Relaxed point defects in Mg2Ag5Sn (Pbam)

Each is one defect in a periodic cell, named by the atoms that it adds and removes. Nearby atoms may have rearranged, and its site needn't be the most stable one. Unless it was free, the lattice is the bulk crystal's, which may come from another functional.

One Ag vacancy (Ag39Mg16Sn8), relaxed in r2SCAN:
63
Lattice="-5.9017 0 8.4722 0 0 -16.9445 0 -11.7741 0" pbc="T T T"
Ag -0.093 -8.809 -14.826
Sn 0 -5.887 -14.826
Mg -1.323 -1.471 -12.78
Ag -1.508 -10.252 -12.712
Mg -1.583 -7.403 -12.708
Ag -1.481 -4.359 -12.722
Ag -3.03 -8.847 -10.564
Ag -0.067 -8.825 -10.607
Ag -2.951 -5.887 -10.59
Sn 0 -5.887 -10.596
Ag -2.872 -2.927 -10.617
Sn -2.951 0 -10.59
Ag 0 0 -10.645
Ag -1.465 -10.293 -8.482
Ag -4.421 -7.415 -8.458
Mg -1.573 -7.429 -8.471
Mg -4.319 -4.371 -8.472
Ag -1.481 -4.389 -8.482
Ag -4.394 -1.522 -8.469
Mg -1.365 -1.53 -8.478
Mg -4.578 -10.303 -8.401
Ag -3.033 -8.888 -6.354
Ag -0.074 -8.821 -6.354
Ag -2.951 -5.909 -6.354
Sn 0 -5.887 -6.354
Ag -5.808 -2.965 -6.354
Ag -2.88 -2.954 -6.354
Sn -2.99 -0.042 -6.354
Ag 0 0 -6.354
Mg -4.578 -10.303 -4.307
Ag -4.421 -7.415 -4.25
Ag -1.465 -10.293 -4.227
Mg -1.573 -7.429 -4.238
Mg -4.319 -4.371 -4.236
Ag -1.481 -4.389 -4.227
Ag -4.394 -1.522 -4.24
Mg -1.365 -1.53 -4.23
Ag -3.03 -8.847 -2.144
Ag -0.067 -8.825 -2.101
Ag -2.951 -5.887 -2.118
Sn 0 -5.887 -2.112
Ag -5.835 -2.949 -2.135
Ag -2.872 -2.927 -2.092
Sn -2.951 0 -2.118
Ag 0 0 -2.064
Ag -1.508 -10.252 0.004
Mg -4.536 -10.244 -0.006
Ag -4.421 -7.385 -0.01
Mg -1.583 -7.403 0
Ag -1.481 -4.359 0.014
Mg -4.329 -4.345 0.002
Ag -4.437 -1.481 -0.009
Mg -1.323 -1.471 0.071
Sn -2.912 -11.732 2.118
Ag -3.022 -8.82 2.118
Ag -2.95 -5.865 2.118
Ag -5.828 -2.953 2.118
Ag -2.868 -2.886 2.118
Mg -4.536 -10.244 4.242
Ag -4.421 -7.385 4.246
Mg -4.329 -4.345 4.234
Ag -4.437 -1.481 4.246
Ag -5.835 -2.949 6.371

One interstitial H atom (Ag40HMg16Sn8), relaxed in r2SCAN with the lattice free:
65
Lattice="-5.8518 -0.1124 -8.6453 0 -0.0001 -17.2906 11.4783 -11.4552 8.6454" pbc="T T T"
Ag -2.95 -2.981 -19.457
Sn -2.911 -0.06 -19.468
Ag 4.224 -10.124 -17.299
Ag 1.34 -7.279 -17.297
Mg 1.456 -4.295 -17.298
Mg -1.413 -1.563 -17.298
Ag 5.64 -8.648 -15.139
Ag 2.816 -5.792 -15.13
Ag -2.953 -2.975 -15.138
Ag -0.007 -2.936 -15.139
Ag 0.003 -0.008 -15.144
Ag 4.198 -10.111 -12.986
Mg 7.035 -10.013 -12.982
Ag 1.35 -7.299 -12.97
Mg 4.181 -7.285 -12.973
Mg 1.452 -4.299 -12.973
Ag 4.282 -4.285 -12.97
Mg -1.403 -1.572 -12.982
Ag 1.434 -1.473 -12.986
Ag 0.003 -0.008 -10.91
Ag 5.645 -8.651 -10.82
Ag 8.579 -8.596 -10.817
Ag 2.816 -5.792 -10.814
Sn 5.742 -5.738 -10.819
Ag -2.947 -2.989 -10.817
Ag -0.012 -2.933 -10.82
Sn -2.935 -0.069 -10.822
Ag 4.205 -10.085 -8.656
Mg 7.097 -9.962 -8.651
Mg 4.179 -7.276 -8.65
Mg 1.454 -4.308 -8.65
Ag 4.293 -4.284 -8.651
Mg -1.465 -1.622 -8.651
Ag 1.427 -1.499 -8.656
H 0.003 -0.008 -8.477
Sn 8.588 -11.508 -6.478
Ag 5.644 -8.637 -6.477
Ag 8.574 -8.594 -6.492
Ag 2.816 -5.792 -6.486
Sn 5.741 -5.732 -6.482
Ag -2.942 -2.99 -6.492
Ag -0.012 -2.947 -6.477
Sn -2.956 -0.076 -6.478
Ag 0.003 -0.008 -6.414
Ag 4.203 -10.118 -4.325
Mg 7.035 -10.014 -4.323
Mg 4.181 -7.284 -4.328
Mg 1.452 -4.301 -4.328
Ag 4.283 -4.282 -4.331
Mg -1.403 -1.571 -4.323
Ag 1.429 -1.467 -4.325
Ag 5.642 -8.647 -2.166
Ag 8.582 -8.604 -2.166
Ag 2.816 -5.792 -2.172
Sn 5.743 -5.734 -2.174
Ag -0.009 -2.938 -2.166
Ag 0.003 -0.008 -2.159
Mg 7.046 -10.021 -0.008
Mg 4.177 -7.289 -0.008
Ag 7.192 -7.188 -0.005
Ag 4.292 -4.305 -0.007
Ag 1.409 -1.461 -0.009
Ag 8.585 -8.609 2.153
Sn 5.743 -5.74 2.164
Ag 7.202 -7.19 4.315

One interstitial C atom (Ag40CMg16Sn8), relaxed in r2SCAN with the lattice free:
65
Lattice="-5.923 -0.101 -8.5223 0 -0.0002 -17.0445 11.6435 -11.5607 8.5224" pbc="T T T"
Ag -1.601 -4.389 -21.323
Sn -0.089 -5.876 -19.219
Ag -2.993 -3.001 -19.168
Ag 4.333 -10.147 -17.084
Mg 1.47 -4.331 -17.073
Mg -1.402 -1.606 -17.073
Ag 1.404 -7.317 -17.047
Ag -0.026 -0.001 -14.976
Ag 2.825 -8.779 -14.939
Sn -0.089 -5.876 -14.915
Ag 2.879 -5.83 -14.928
Ag -3.003 -2.974 -14.939
Ag -0.029 -2.967 -14.928
Ag 4.311 -10.22 -12.801
Mg 7.134 -10.084 -12.801
Ag 1.424 -7.343 -12.801
Mg 4.261 -7.349 -12.801
Mg 1.49 -4.336 -12.801
Ag 1.298 -1.559 -12.801
Mg -1.478 -1.542 -12.801
Ag 2.825 -8.779 -10.662
Ag 5.767 -8.71 -10.689
Sn -0.089 -5.876 -10.687
Ag 2.879 -5.83 -10.673
Ag -3.003 -2.974 -10.662
Ag -0.029 -2.967 -10.673
Sn 8.694 -11.606 -10.599
Ag -0.026 -0.001 -10.626
Mg 7.147 -10.045 -8.55
Ag 1.404 -7.317 -8.554
Mg 4.275 -7.32 -8.551
Ag 1.412 -1.504 -8.562
Ag 4.333 -10.147 -8.517
Mg 1.47 -4.331 -8.528
Ag 4.341 -4.335 -8.525
Mg -1.402 -1.606 -8.529
Ag 5.771 -11.651 -6.453
Sn 8.694 -11.606 -6.489
Ag 2.815 -8.751 -6.434
Ag 5.774 -8.684 -6.406
Sn -0.089 -5.876 -6.382
Ag 2.866 -5.821 -6.406
Ag -2.993 -3.001 -6.434
Ag -0.022 -2.942 -6.39
Ag 4.447 -10.093 -4.278
Mg 7.223 -10.11 -4.278
Ag 1.424 -7.364 -4.278
Mg 4.255 -7.315 -4.278
Mg 1.484 -4.302 -4.278
Ag 4.321 -4.309 -4.278
Mg -1.389 -1.568 -4.278
Ag 1.434 -1.431 -4.278
Ag 5.774 -8.684 -2.151
Ag 2.866 -5.821 -2.151
Ag -0.022 -2.942 -2.166
Ag 5.771 -11.651 -2.103
Sn 8.694 -11.606 -2.068
Ag 2.815 -8.751 -2.123
Mg 7.147 -10.045 -0.006
Mg 4.276 -7.32 -0.006
Ag 4.341 -4.335 -0.031
Ag 1.412 -1.504 0.005
Sn 8.694 -11.606 2.043
Ag 5.767 -8.71 2.132
C 8.694 -11.606 4.244

One interstitial S atom (Ag40Mg16SSn8), relaxed in r2SCAN with the lattice free:
65
Lattice="-5.8991 0.129 -8.6892 0.0001 0 -17.3783 -11.5389 -11.5223 -8.6892" pbc="T T T"
Ag -11.629 -8.521 -28.241
Ag -13.047 -9.956 -26.113
Ag -10.128 -7.143 -26.09
Mg -10.107 -4.153 -26.072
Mg -7.231 -1.437 -26.067
Sn -14.381 -11.427 -23.964
Ag -5.873 0.12 -23.98
Ag -11.649 -8.602 -23.916
Ag -8.719 -8.63 -23.941
Sn -11.64 -5.701 -23.939
Ag -8.693 -5.706 -23.929
Ag -8.667 -2.781 -23.941
Mg -10.204 -10.079 -21.749
Ag -13.002 -10.026 -21.749
Mg -13.212 -7.184 -21.749
Ag -10.152 -7.221 -21.749
Mg -7.294 -7.118 -21.749
Mg -10.092 -4.294 -21.749
Ag -7.234 -4.19 -21.749
Ag -4.384 -1.385 -21.749
Mg -7.182 -1.332 -21.749
Ag -11.649 -8.602 -19.582
Ag -8.719 -8.63 -19.558
Sn -11.64 -5.701 -19.56
Ag -8.693 -5.706 -19.569
Sn -5.746 -5.71 -19.56
Ag -8.667 -2.781 -19.558
Ag -5.736 -2.809 -19.582
Sn -14.381 -11.427 -19.535
Sn -3.005 0.016 -19.535
Ag -5.873 0.12 -19.518
Ag -13.047 -9.956 -17.386
Mg -10.155 -9.974 -17.432
Mg -7.279 -7.258 -17.426
Ag -10.128 -7.143 -17.409
Ag -7.258 -4.269 -17.409
Mg -10.107 -4.153 -17.426
Ag -4.339 -1.455 -17.386
Mg -7.231 -1.437 -17.432
Ag -5.873 0.12 -15.603
Ag -8.697 -8.623 -15.294
Ag -11.629 -8.52 -15.258
Ag -5.757 -2.891 -15.258
Ag -8.689 -2.789 -15.294
Ag -8.693 -5.706 -15.232
Mg -9.924 -9.775 -13.06
Ag -13.266 -9.676 -13.06
Ag -10.175 -7.069 -13.06
Ag -7.211 -4.343 -13.06
Mg -10.073 -4.098 -13.06
Ag -4.12 -1.735 -13.06
Mg -7.462 -1.636 -13.06
S -5.873 0.12 -13.06
Ag -8.693 -5.706 -10.889
Ag -5.757 -2.891 -10.862
Ag -8.697 -8.623 -10.827
Ag -8.689 -2.789 -10.827
Ag -5.873 0.12 -10.517
Mg -10.155 -9.974 -8.688
Mg -7.279 -7.258 -8.694
Ag -7.258 -4.269 -8.712
Ag -4.339 -1.455 -8.734
Sn -5.746 -5.71 -6.561
Sn -3.005 0.016 -6.586
Ag -5.736 -2.809 -6.538

One interstitial O atom (Ag40Mg16OSn8), relaxed in r2SCAN with the lattice free:
65
Lattice="-5.8673 -0.1512 -8.6475 -0.0001 0 -17.295 11.4301 -11.4046 8.6474" pbc="T T T"
Ag -1.538 -4.368 -21.624
Ag -4.416 -1.567 -21.606
Sn -0.097 -5.841 -19.483
Ag -2.912 -2.972 -19.478
Ag 4.106 -10.08 -17.295
Mg 1.52 -4.294 -17.295
Ag -1.35 -4.192 -17.295
Mg -1.377 -1.472 -17.295
Ag 5.566 -11.542 -15.117
Ag 5.526 -8.638 -15.121
Sn -0.097 -5.841 -15.107
Ag 2.785 -5.764 -15.115
Ag -2.912 -2.972 -15.112
Ag 0.044 -2.89 -15.121
Ag 4.119 -10.111 -12.958
Mg 6.943 -9.982 -12.96
Mg 4.113 -7.289 -12.987
Ag -1.538 -4.368 -12.966
Mg 1.456 -4.238 -12.987
Ag -4.416 -1.567 -12.984
Mg -1.373 -1.546 -12.959
Ag 2.785 -5.764 -11.071
Ag 5.566 -11.542 -10.784
Sn 8.504 -11.456 -10.82
Ag 5.522 -8.603 -10.791
Ag 8.48 -8.545 -10.804
Ag -2.91 -2.983 -10.804
Ag 0.048 -2.925 -10.791
Ag 4.091 -10.05 -8.647
Mg 6.949 -9.996 -8.647
Mg 4.058 -7.211 -8.647
Ag 7.089 -7.145 -8.647
O 2.785 -5.764 -8.647
Ag -1.519 -4.382 -8.647
Mg 1.512 -4.316 -8.647
Ag -4.403 -1.598 -8.647
Mg -1.379 -1.532 -8.647
Ag 1.479 -1.478 -8.647
Ag 5.566 -11.542 -6.51
Sn 8.504 -11.456 -6.474
Ag 5.522 -8.603 -6.504
Ag 8.48 -8.545 -6.491
Ag -2.91 -2.983 -6.49
Ag 0.048 -2.925 -6.504
Ag 2.785 -5.764 -6.224
Ag 4.119 -10.111 -4.336
Mg 6.943 -9.982 -4.335
Mg 4.113 -7.289 -4.308
Ag 7.108 -7.16 -4.329
Mg 1.456 -4.238 -4.308
Mg -1.373 -1.546 -4.335
Ag 5.566 -11.542 -2.177
Sn 8.495 -11.476 -2.173
Ag 5.526 -8.638 -2.174
Ag 8.482 -8.556 -2.183
Ag 2.785 -5.764 -2.179
Sn 5.667 -5.687 -2.188
Ag 0.044 -2.89 -2.174
Mg 6.947 -10.056 0
Ag 6.92 -7.335 0
Mg 4.05 -7.234 0
Sn 8.496 -11.476 2.173
Ag 8.482 -8.556 2.183
Sn 5.667 -5.687 2.188
Ag 7.108 -7.16 4.329

One interstitial N atom (Ag40Mg16NSn8), relaxed in r2SCAN with the lattice free:
65
Lattice="-5.9125 -0.1205 -8.5349 0 -0.0001 -17.0698 11.583 -11.514 8.535" pbc="T T T"
Ag -1.615 -4.365 -21.355
Sn -0.109 -5.872 -19.246
Ag -3.011 -2.997 -19.19
Ag 4.295 -10.13 -17.086
Ag 1.39 -7.307 -17.079
Mg 1.443 -4.322 -17.107
Mg -1.403 -1.621 -17.09
Ag 2.853 -5.81 -14.951
Ag -0.045 -2.971 -14.961
Ag -0.007 -0.013 -14.985
Ag 2.798 -8.76 -14.948
Sn -0.109 -5.872 -14.944
Ag -3.015 -2.985 -14.948
Ag 4.314 -10.197 -12.82
Mg 7.163 -10.109 -12.82
Ag 1.395 -7.33 -12.82
Mg 4.229 -7.321 -12.82
Mg 1.471 -4.341 -12.82
Mg -1.503 -1.552 -12.82
Ag 1.251 -1.594 -12.82
Ag 2.798 -8.76 -10.691
Ag 5.741 -8.692 -10.716
Sn -0.109 -5.872 -10.695
Ag 2.853 -5.81 -10.688
Ag -3.015 -2.985 -10.691
Ag -0.045 -2.971 -10.678
Ag -0.007 -0.013 -10.655
Sn 8.639 -11.569 -10.584
Ag 4.295 -10.13 -8.554
Mg 7.099 -10.003 -8.555
Ag 1.39 -7.307 -8.561
Mg 4.252 -7.302 -8.572
Ag 1.4 -1.494 -8.551
Mg 1.443 -4.322 -8.532
Ag 4.305 -4.317 -8.544
Mg -1.403 -1.621 -8.549
Sn 8.639 -11.569 -6.502
Ag 5.703 -11.611 -6.45
Ag 2.794 -8.747 -6.449
Ag 5.74 -8.652 -6.426
Sn -0.109 -5.872 -6.393
Ag 2.842 -5.814 -6.417
Ag -3.011 -2.997 -6.449
Ag -0.046 -2.932 -6.389
Mg 7.198 -10.072 -4.285
Ag 4.444 -10.03 -4.285
Ag 1.398 -7.379 -4.285
Mg 4.224 -7.282 -4.285
Mg 1.466 -4.303 -4.285
Ag 4.3 -4.294 -4.285
Mg -1.467 -1.515 -4.285
Ag 1.381 -1.426 -4.285
Ag 2.842 -5.814 -2.153
Ag -0.046 -2.932 -2.181
Ag 5.703 -11.611 -2.12
Sn 8.639 -11.569 -2.067
Ag 2.794 -8.747 -2.121
Ag 5.74 -8.652 -2.143
Mg 7.099 -10.003 -0.014
Mg 4.252 -7.302 0.002
Ag 4.305 -4.317 -0.026
Ag 1.4 -1.494 -0.019
Sn 8.639 -11.569 2.015
Ag 5.741 -8.692 2.146
N 8.639 -11.569 4.25

One interstitial B atom (Ag40BMg16Sn8), relaxed in r2SCAN with the lattice free:
65
Lattice="-5.9201 0.0644 -8.5519 0 -0.0001 -17.1039 -11.711 -11.6261 -8.5519" pbc="T T T"
Mg -13.337 -7.31 -29.936
Sn -11.772 -5.748 -27.894
Ag -17.623 -11.555 -27.794
Ag -11.774 -8.706 -27.804
Ag -13.168 -10.139 -25.66
Ag -10.139 -7.331 -25.66
B -11.772 -5.748 -25.66
Mg -10.103 -4.144 -25.66
Mg -7.315 -1.473 -25.66
Ag -17.623 -11.555 -23.525
Ag -11.774 -8.706 -23.516
Ag -8.771 -5.777 -23.483
Ag -8.803 -2.827 -23.512
Ag -5.922 0.059 -23.525
Sn -11.772 -5.748 -23.426
Ag -13.175 -10.145 -21.371
Mg -10.31 -10.123 -21.388
Mg -13.337 -7.31 -21.384
Ag -10.237 -7.297 -21.417
Ag -7.387 -4.264 -21.351
Mg -7.314 -1.438 -21.38
Ag -4.449 -1.415 -21.397
Ag -11.758 -8.681 -19.264
Ag -8.821 -8.734 -19.255
Ag -8.853 -5.784 -19.285
Sn -11.772 -5.748 -19.312
Ag -5.85 -2.855 -19.252
Ag -14.722 -8.68 -19.237
Sn -2.957 0.033 -19.238
Ag -13.152 -10.11 -17.108
Mg -10.31 -10.087 -17.108
Mg -7.522 -7.417 -17.108
Mg -13.272 -7.25 -17.108
Ag -10.303 -7.231 -17.108
Ag -7.486 -4.229 -17.108
Mg -7.307 -1.43 -17.108
Ag -4.456 -1.421 -17.108
Ag -14.722 -8.68 -14.979
Ag -11.758 -8.681 -14.952
Ag -8.821 -8.734 -14.96
Ag -5.85 -2.855 -14.964
Sn -2.957 0.033 -14.978
Ag -8.853 -5.784 -14.931
Sn -11.772 -5.748 -14.904
Ag -7.387 -4.264 -12.865
Ag -13.175 -10.145 -12.845
Mg -10.31 -10.123 -12.828
Ag -10.237 -7.297 -12.799
Mg -4.288 -4.251 -12.832
Mg -7.314 -1.438 -12.836
Ag -4.449 -1.415 -12.819
Ag -8.771 -5.777 -10.733
Ag -5.867 -2.88 -10.712
Ag -2.903 -2.88 -10.685
Ag -8.803 -2.827 -10.704
Sn -2.957 0.033 -10.678
Ag -5.922 0.059 -10.691
Mg -10.318 -10.131 -8.556
Ag -7.322 -4.33 -8.556
Mg -4.353 -4.311 -8.556
Ag -4.473 -1.45 -8.556
Ag -5.867 -2.88 -6.4
Ag -2.903 -2.88 -6.427
Sn -2.957 0.033 -6.434
Mg -4.288 -4.251 -4.28

One interstitial Be atom (Ag40BeMg16Sn8), relaxed in r2SCAN with the lattice free:
65
Lattice="-5.8833 0.072 -8.6463 0.0001 0 -17.2925 -11.6224 -11.6026 -8.6463" pbc="T T T"
Mg -13.183 -7.248 -30.265
Ag -14.596 -8.653 -28.066
Sn -11.688 -5.741 -28.087
Ag -10.094 -7.282 -26.088
Ag -13.138 -10.158 -25.998
Mg -7.259 -1.475 -25.969
Mg -10.17 -4.243 -25.909
Mg -13.128 -7.265 -25.844
Ag -11.81 -8.971 -23.792
Ag -8.789 -8.708 -23.792
Be -10.553 -7.07 -23.792
Ag -8.645 -5.711 -23.792
Ag -8.73 -2.818 -23.792
Ag -5.886 -0.101 -23.792
Mg -13.128 -7.265 -21.74
Mg -10.17 -4.243 -21.675
Ag -13.138 -10.158 -21.586
Mg -10.263 -10.114 -21.621
Ag -7.32 -4.305 -21.599
Mg -7.259 -1.475 -21.616
Ag -4.41 -1.475 -21.625
Ag -10.094 -7.282 -21.496
Ag -14.596 -8.653 -19.519
Ag -11.672 -8.681 -19.46
Sn -11.688 -5.741 -19.498
Ag -5.824 -2.87 -19.467
Ag -8.765 -2.83 -19.481
Sn -2.952 0.024 -19.481
Ag -5.889 0.066 -19.476
Ag -8.728 -5.78 -19.439
Ag -7.398 -4.218 -17.394
Ag -4.389 -1.431 -17.354
Ag -13.119 -10.069 -17.315
Mg -10.265 -10.107 -17.312
Ag -10.144 -7.273 -17.333
Mg -13.183 -7.248 -17.32
Mg -7.255 -1.391 -17.318
Sn -14.57 -11.553 -15.146
Ag -11.614 -11.527 -15.146
Ag -11.708 -8.659 -15.146
Ag -8.803 -8.745 -15.146
Sn -11.686 -5.77 -15.146
Ag -8.906 -5.791 -15.146
Sn -6.204 -5.332 -15.146
Ag -8.753 -2.809 -15.146
Ag -5.765 -2.65 -15.146
Sn -2.935 0.005 -15.146
Ag -13.119 -10.069 -12.977
Mg -10.265 -10.107 -12.98
Ag -10.144 -7.273 -12.959
Mg -7.255 -1.391 -12.975
Ag -7.398 -4.218 -12.899
Ag -4.389 -1.431 -12.938
Ag -8.728 -5.78 -10.853
Ag -11.672 -8.681 -10.833
Ag -5.824 -2.87 -10.826
Ag -8.765 -2.83 -10.811
Sn -2.952 0.024 -10.811
Ag -5.889 0.066 -10.816
Mg -10.263 -10.114 -8.671
Ag -7.32 -4.305 -8.693
Mg -4.324 -4.305 -8.683
Ag -4.41 -1.475 -8.667
Ag -5.816 -2.947 -6.5
Mg -4.324 -4.305 -4.317

One interstitial F atom (Ag40FMg16Sn8), relaxed in r2SCAN with the lattice free:
65
Lattice="-5.8536 0.1585 -8.6829 0.0001 0 -17.3657 -11.3877 -11.4188 -8.6829" pbc="T T T"
Sn -14.291 -11.323 -28.239
Ag -11.55 -8.507 -28.233
Sn -11.521 -5.566 -28.235
Ag -10.055 -7.065 -26.096
Mg -9.965 -4.074 -26.097
Ag -12.92 -9.865 -26.018
Mg -7.169 -1.408 -26.026
Ag -11.55 -8.475 -23.887
Ag -8.646 -8.518 -23.939
Sn -11.522 -5.554 -23.915
Ag -8.595 -5.639 -23.934
Ag -8.543 -2.761 -23.939
Ag -5.828 0.149 -23.927
Mg -10.145 -9.969 -21.734
Ag -12.948 -9.887 -21.734
Ag -10.047 -7.132 -21.734
Mg -7.215 -7.067 -21.734
Mg -9.974 -4.211 -21.734
Ag -7.143 -4.146 -21.734
Ag -4.242 -1.391 -21.734
Mg -7.045 -1.309 -21.734
Ag -11.55 -8.475 -19.581
Sn -11.522 -5.554 -19.552
Ag -5.639 -2.804 -19.581
Ag -8.646 -8.518 -19.529
Ag -8.595 -5.639 -19.533
Ag -8.543 -2.761 -19.529
Ag -5.828 0.149 -19.54
Ag -12.92 -9.865 -17.449
Mg -10.021 -9.87 -17.442
Mg -7.225 -7.205 -17.37
Ag -10.056 -7.065 -17.371
Ag -7.134 -4.214 -17.371
Mg -9.965 -4.074 -17.37
Mg -7.169 -1.408 -17.442
Ag -4.269 -1.414 -17.449
Ag -5.828 0.149 -15.622
Sn -14.291 -11.323 -15.229
Ag -8.65 -8.584 -15.199
Ag -11.55 -8.507 -15.234
Sn -11.521 -5.566 -15.232
Ag -8.595 -5.639 -15.193
Ag -5.639 -2.771 -15.234
Ag -8.54 -2.695 -15.199
Sn -2.899 0.044 -15.229
Mg -10.095 -9.937 -13.051
Ag -13.19 -9.594 -13.051
Mg -7.216 -7.189 -13.051
Ag -10.073 -7.123 -13.051
Ag -7.117 -4.156 -13.051
Mg -9.973 -4.09 -13.051
Ag -4 -1.685 -13.051
Mg -7.094 -1.341 -13.051
F -5.828 0.149 -13.051
Ag -8.65 -8.584 -10.902
Ag -8.595 -5.639 -10.908
Ag -5.639 -2.771 -10.867
Ag -8.54 -2.695 -10.902
Sn -2.899 0.044 -10.873
Ag -5.828 0.149 -10.479
Mg -10.021 -9.87 -8.66
Mg -7.225 -7.205 -8.731
Ag -7.134 -4.214 -8.731
Ag -4.269 -1.414 -8.652
Ag -5.639 -2.804 -6.521

One interstitial He atom (Ag40HeMg16Sn8), relaxed in r2SCAN with the lattice free:
65
Lattice="-5.8515 -0.1142 8.6766 -0.0005 -0.0002 -17.3535 -0.2296 -11.7372 8.6767" pbc="T T T"
Mg -1.415 -1.332 -13.024
Ag -2.971 -2.962 -10.83
Mg -1.699 -7.438 -8.682
Ag -1.565 -4.397 -8.685
Ag -4.446 -1.574 -8.688
Mg -1.427 -1.563 -8.69
Ag -0.01 -0.03 -6.553
Ag -0.246 -11.701 -6.524
Ag -0.255 -8.781 -6.508
Ag -3.039 -5.934 -6.543
Sn -0.116 -5.867 -6.509
Ag -5.855 -3.014 -6.54
Ag -2.954 -3.012 -6.515
Sn -2.96 -0.099 -6.527
Ag -1.675 -10.201 -4.347
Ag -4.603 -7.436 -4.347
Mg -1.731 -7.401 -4.347
Mg -4.412 -4.466 -4.347
Ag -1.579 -4.459 -4.347
Mg -1.426 -1.684 -4.347
Ag -4.45 -1.608 -4.347
Sn -3.184 -11.763 -2.161
Ag -0.246 -11.702 -2.171
Ag -3.174 -8.848 -2.187
Ag -0.254 -8.781 -2.186
Ag -3.037 -5.933 -2.151
Sn -0.116 -5.867 -2.184
Ag -5.856 -3.016 -2.156
Ag -2.954 -3.012 -2.179
Sn -2.96 -0.098 -2.168
Sn -5.941 -5.989 -2.144
Ag -0.01 -0.029 -2.143
Mg -4.704 -10.286 0.008
Ag -1.692 -10.281 -0.019
Ag -4.546 -7.448 -0.021
Mg -1.698 -7.438 -0.011
Mg -4.41 -4.411 -0.022
Ag -1.565 -4.397 -0.008
Ag -4.447 -1.574 -0.008
Mg -1.427 -1.562 -0.005
Ag -3.176 -8.875 2.128
Ag -0.248 -8.83 2.105
Ag -3.075 -5.902 2.05
Ag -2.972 -2.96 2.134
Ag -5.87 -3.068 2.151
Ag -1.679 -10.613 4.329
Mg -4.685 -10.278 4.329
Mg -1.672 -8.007 4.326
Ag -4.504 -7.419 4.33
He -1.748 -6.239 4.338
Mg -4.385 -4.412 4.33
Ag -1.499 -3.963 4.327
Ag -4.451 -1.566 4.329
Ag -3.175 -8.873 6.53
Ag -5.869 -3.067 6.508
Ag -0.249 -8.828 6.552
Ag -3.075 -5.902 6.615
Mg -4.703 -10.287 8.649
Ag -1.692 -10.28 8.676
Ag -4.547 -7.449 8.683
Mg -4.411 -4.41 8.684
Sn -3.184 -11.761 10.819
Ag -3.174 -8.848 10.846
Sn -5.945 -5.988 10.807
Mg -4.717 -10.277 13.006

One interstitial Al atom (Ag40AlMg16Sn8), relaxed in r2SCAN with the lattice free:
65
Lattice="-5.9281 -0.1279 8.6823 0.0003 0.0001 -17.3644 -0.2559 -11.7778 8.6824" pbc="T T T"
Mg -1.467 -1.474 -13.035
Sn -0.144 -5.848 -10.903
Ag -0.086 -2.877 -10.872
Ag -1.655 -4.357 -8.764
Mg -1.639 -7.406 -8.748
Ag -4.511 -1.487 -8.73
Mg -1.442 -1.534 -8.695
Ag -0.279 -11.568 -6.531
Ag -3.159 -8.855 -6.531
Ag -0.239 -8.732 -6.531
Ag -2.822 -5.801 -6.532
Ag -2.985 -2.93 -6.531
Ag -5.835 -2.691 -6.531
Ag -0.003 -0.131 -6.531
Mg -4.6 -4.431 -4.489
Mg -1.443 -1.534 -4.368
Ag -1.716 -10.225 -4.341
Mg -1.639 -7.405 -4.314
Ag -1.655 -4.358 -4.299
Ag -4.511 -1.487 -4.333
Ag -4.433 -7.576 -4.106
Ag -3.122 -2.933 -2.283
Sn -3.231 -11.809 -2.165
Ag -0.277 -11.739 -2.202
Ag -0.208 -8.821 -2.189
Ag -3.118 -5.902 -2.201
Sn -0.145 -5.848 -2.16
Ag -0.086 -2.877 -2.191
Ag -3.098 -8.894 -2.085
Ag -1.766 -4.292 -0.254
Ag -4.562 -7.459 -0.064
Mg -4.56 -4.418 -0.058
Mg -4.777 -10.285 -0.015
Ag -1.698 -10.328 -0.049
Ag -4.513 -1.597 -0.046
Mg -1.467 -1.474 -0.028
Mg -1.654 -7.359 0.1
Sn -3.24 -11.794 2.151
Ag -0.353 -9.158 2.151
Ag -3.216 -8.889 2.151
Sn -6.044 -5.983 2.151
Ag -3.301 -6.009 2.151
Al -1.135 -4.741 2.151
Ag -5.987 -3.096 2.151
Ag -3.074 -2.929 2.151
Mg -1.654 -7.359 4.202
Mg -4.777 -10.285 4.317
Ag -4.513 -1.597 4.347
Ag -1.698 -10.328 4.351
Ag -4.562 -7.459 4.366
Mg -4.561 -4.418 4.36
Ag -1.766 -4.292 4.556
Ag -3.098 -8.895 6.387
Sn -3.232 -11.809 6.467
Ag -0.278 -11.739 6.504
Ag -0.208 -8.821 6.491
Ag -3.118 -5.902 6.503
Ag -3.122 -2.933 6.584
Ag -4.433 -7.576 8.407
Mg -4.752 -10.383 8.631
Ag -1.716 -10.225 8.643
Mg -4.6 -4.43 8.791
Sn -3.229 -11.778 10.833
Sn -5.311 -6.782 10.833
Mg -4.752 -10.383 13.036
